Relaxed surfaces of MgCdNiIr5B2 (P2/m)

Miller indices refer to the conventional cell with roughly a = 9.5 Å, b = 8.7 Å, c = 9.4 Å, beta = 91.9°. A slab's termination, or an adsorbate's site, needn't be the most stable one. Unless it was free, the lattice is the bulk crystal's, which may come from another functional.

A (10-1) slab with NH3 added as an adsorbate (B24Cd12H3Ir60Mg12NNi12, net moment 13.2 μB), relaxed in r2SCAN with the first 60 atoms held:
124
Lattice="8.6247 0 0 0 13.2359 0 0 0 27.1411" pbc="T T F"
Cd 0 6.975 6.012
Cd 2.9 7.043 6.013
Cd 5.724 7.043 6.013
B 0 0.562 6.11
B 2.876 0.562 6.181
B 5.748 0.562 6.181
Ir 1.438 12.306 6.214
Ir 4.312 12.301 6.222
Ir 7.187 12.306 6.214
Ir 1.435 2.05 6.38
Ir 4.312 2.067 6.403
Ir 7.189 2.05 6.38
Ir 4.312 9.548 6.916
Ir 1.451 9.629 6.903
Ir 7.174 9.629 6.903
Ir 4.312 4.652 7.145
Ir 1.444 4.576 7.152
Ir 7.18 4.576 7.152
B 0 8.85 8.214
B 2.889 8.82 8.268
B 5.735 8.82 8.268
Mg 0 11.487 8.346
Mg 2.882 11.463 8.352
Mg 5.743 11.463 8.352
Ir 4.312 0.534 8.507
Ir 1.442 0.551 8.498
Ir 7.183 0.551 8.498
B 0 5.365 8.462
B 2.873 5.408 8.467
B 5.752 5.408 8.467
Ir 1.478 7.139 8.48
Ni 4.312 7.136 8.472
Ir 7.146 7.139 8.48
Mg 0 2.839 8.775
Mg 2.884 2.85 8.777
Mg 5.741 2.85 8.777
Ir 1.441 9.636 9.688
Ir 4.312 9.584 9.741
Ir 7.183 9.636 9.688
Ir 1.448 4.827 10.039
Ir 7.177 4.827 10.039
Ir 4.312 4.886 10.008
B 0 0.442 10.111
B 2.895 0.421 10.125
B 5.73 0.421 10.125
Ir 4.312 12.107 10.636
Ir 1.447 12.166 10.62
Ir 7.177 12.166 10.62
Ir 1.444 1.787 10.934
Ir 7.18 1.787 10.934
Cd 0 7.297 10.902
Cd 2.887 7.311 10.888
Cd 5.737 7.311 10.888
Ir 4.312 1.773 10.953
Ni 0 3.694 11.865
Ni 2.896 3.694 11.865
Ni 5.728 3.694 11.865
Ir 0 10.312 11.865
Ni 2.756 10.312 11.865
Ni 5.868 10.312 11.865
Ir 4.317 5.625 12.747
Cd 0.003 0.073 12.818
Cd 2.884 0.065 12.84
Cd 5.737 0.068 12.831
Ir 1.446 5.625 12.764
Ir 7.175 5.617 12.753
Ir 4.32 8.499 13.134
Ir 1.446 8.444 13.157
Ir 7.17 8.453 13.155
Ir 1.466 2.529 13.64
Ir 7.154 2.56 13.645
Ir 4.316 2.508 13.688
B 2.912 6.938 13.683
B 5.732 6.924 13.7
B 8.607 6.916 13.694
Ir 1.437 10.983 14.045
Ir 4.306 11.022 13.978
Ir 7.187 10.974 14.052
Mg 0.003 4.527 14.917
B 8.617 1.947 15.042
Mg 2.872 4.517 14.967
Mg 5.748 4.539 15.032
B 5.731 1.926 15.144
Ni 4.306 0.292 15.221
Ir 7.174 0.279 15.245
B 2.906 1.935 15.152
Ir 1.465 0.261 15.291
Ir 1.444 6.817 15.319
Ir 4.299 6.828 15.305
Ir 7.204 6.815 15.31
B 2.882 11.868 15.342
B 5.722 11.89 15.29
B 0.015 11.821 15.406
Mg 2.875 9.211 15.549
Mg 0.002 9.192 15.565
Mg 5.743 9.188 15.595
Ir 1.405 2.717 16.438
Ir 7.192 2.709 16.487
Ir 4.329 2.631 16.576
Ir 4.325 11.437 16.823
Ir 1.454 11.235 16.904
Ir 7.155 11.316 16.858
B 0.011 6.749 17.054
B 2.87 6.656 17.124
Ir 4.313 5.158 17.493
Ir 7.238 5.228 17.566
Ir 1.394 5.252 17.554
Ir 4.353 7.981 17.749
Ir 7.131 8.052 17.731
Ir 1.455 8.2 17.676
Cd 2.872 0.45 17.862
Cd 5.759 0.46 17.857
Cd 0.005 0.369 17.967
B 5.752 6.508 18.092
Ni 3.114 10.008 18.418
Ni 5.661 10.013 18.379
Ir 0.056 3.241 18.548
Ni 2.709 3.299 18.473
Ni 8.465 10.007 18.456
Ni 5.964 3.245 18.603
N 5.646 3.599 20.536
H 5.415 4.584 20.627
H 4.876 3.064 20.924
H 6.47 3.418 21.097

A (10-1) slab with NH3 added as an adsorbate (B24Cd12H3Ir60Mg12NNi12, net moment 15.6 μB), relaxed in r2SCAN with the first 60 atoms held:
124
Lattice="8.6247 0 0 0 13.2359 0 0 0 27.1411" pbc="T T F"
Ir 0 3.403 6.038
Ni 2.741 3.444 6.113
Ni 5.883 3.444 6.113
Ni 0 10.134 6.055
Ni 3.029 10.1 6.074
Ni 5.595 10.1 6.074
Cd 0 0.344 6.757
Cd 2.877 0.396 6.809
Cd 5.748 0.396 6.809
Ir 4.312 8.169 7.004
Ir 1.445 8.302 7.02
Ir 7.179 8.302 7.02
Ir 4.312 5.224 7.229
Ir 1.401 5.282 7.156
Ir 7.224 5.282 7.156
B 2.859 6.749 7.464
B 5.766 6.749 7.464
B 0 6.854 7.575
Ir 1.471 11.22 7.768
Ir 7.153 11.22 7.768
Ir 4.312 11.353 7.811
Ir 4.312 2.623 8.018
Ir 1.429 2.697 8.094
Ir 7.195 2.697 8.094
Mg 0 9.195 9.149
Mg 2.886 9.206 9.143
Mg 5.738 9.206 9.143
B 0 11.797 9.208
B 2.888 11.864 9.298
B 5.737 11.864 9.298
Ir 1.461 0.264 9.367
Ni 4.312 0.277 9.386
Ir 7.163 0.264 9.367
Ir 1.439 6.848 9.353
Ir 7.185 6.848 9.353
Ir 4.312 6.857 9.383
B 2.894 1.935 9.45
B 5.731 1.935 9.45
B 0 1.982 9.486
Mg 2.881 4.538 9.65
Mg 5.744 4.538 9.65
Mg 0 4.55 9.664
Ir 1.441 10.989 10.6
Ir 7.183 10.989 10.6
Ir 4.312 11.04 10.652
Ir 4.312 2.502 10.919
Ir 1.448 2.562 10.951
Ir 7.177 2.562 10.951
B 0 6.947 11.022
B 2.895 6.968 11.037
B 5.73 6.968 11.037
Ir 1.447 8.459 11.532
Ir 4.312 8.518 11.548
Ir 7.177 8.459 11.532
Cd 0 0.092 11.814
Cd 2.887 0.078 11.8
Cd 5.737 0.078 11.8
Ir 1.444 5.601 11.846
Ir 7.18 5.601 11.846
Ir 4.312 5.616 11.865
Ni 0 3.696 12.806
Ni 2.898 3.703 12.819
Ni 5.727 3.703 12.819
Ir 0 10.319 12.784
Ni 2.77 10.312 12.777
Ni 5.855 10.313 12.777
Ir 4.312 1.758 13.641
Ir 1.444 1.777 13.666
Ir 7.181 1.777 13.667
Cd 0 7.28 13.739
Cd 2.887 7.29 13.751
Cd 5.739 7.29 13.751
Ir 4.313 12.114 13.962
Ir 1.457 12.17 13.995
Ir 7.168 12.171 13.995
B 2.895 0.446 14.587
B 5.728 0.446 14.588
B 0 0.459 14.596
Ir 1.436 4.859 14.609
Ir 4.313 4.925 14.638
Ir 7.189 4.858 14.609
Ir 4.313 9.541 14.831
Ir 1.437 9.596 14.899
Ir 7.188 9.596 14.9
Mg 2.883 2.859 15.844
Mg 5.742 2.858 15.848
Mg 0 2.841 15.865
Ir 1.449 0.542 16.152
Ir 4.311 0.506 16.162
Ir 7.174 0.543 16.152
B 0.001 5.364 16.214
B 2.871 5.412 16.199
B 5.756 5.412 16.2
Ir 1.475 7.136 16.165
Ni 4.313 7.123 16.17
Ir 7.151 7.134 16.165
B 2.888 8.796 16.334
B 5.737 8.795 16.334
Mg 2.899 11.428 16.282
Mg 5.725 11.429 16.284
Mg 0 11.458 16.264
B 0.001 8.84 16.413
Ir 1.444 4.576 17.501
Ir 4.312 4.643 17.497
Ir 7.184 4.574 17.501
Ir 4.313 9.46 17.685
Ir 1.457 9.617 17.708
Ir 7.168 9.614 17.708
Ir 4.315 2.08 18.235
Ir 1.435 2.044 18.268
Ir 7.193 2.043 18.268
B 2.877 0.561 18.396
B 5.751 0.559 18.402
Ir 1.419 12.314 18.408
Ir 7.21 12.313 18.407
Ir 4.314 12.314 18.493
B 0.001 0.584 18.619
Cd 0.001 7.017 18.631
Cd 2.898 7.028 18.626
Cd 5.729 7.03 18.626
N 4.316 11.419 20.479
H 3.505 10.818 20.584
H 5.151 10.857 20.605
H 4.288 12.138 21.194
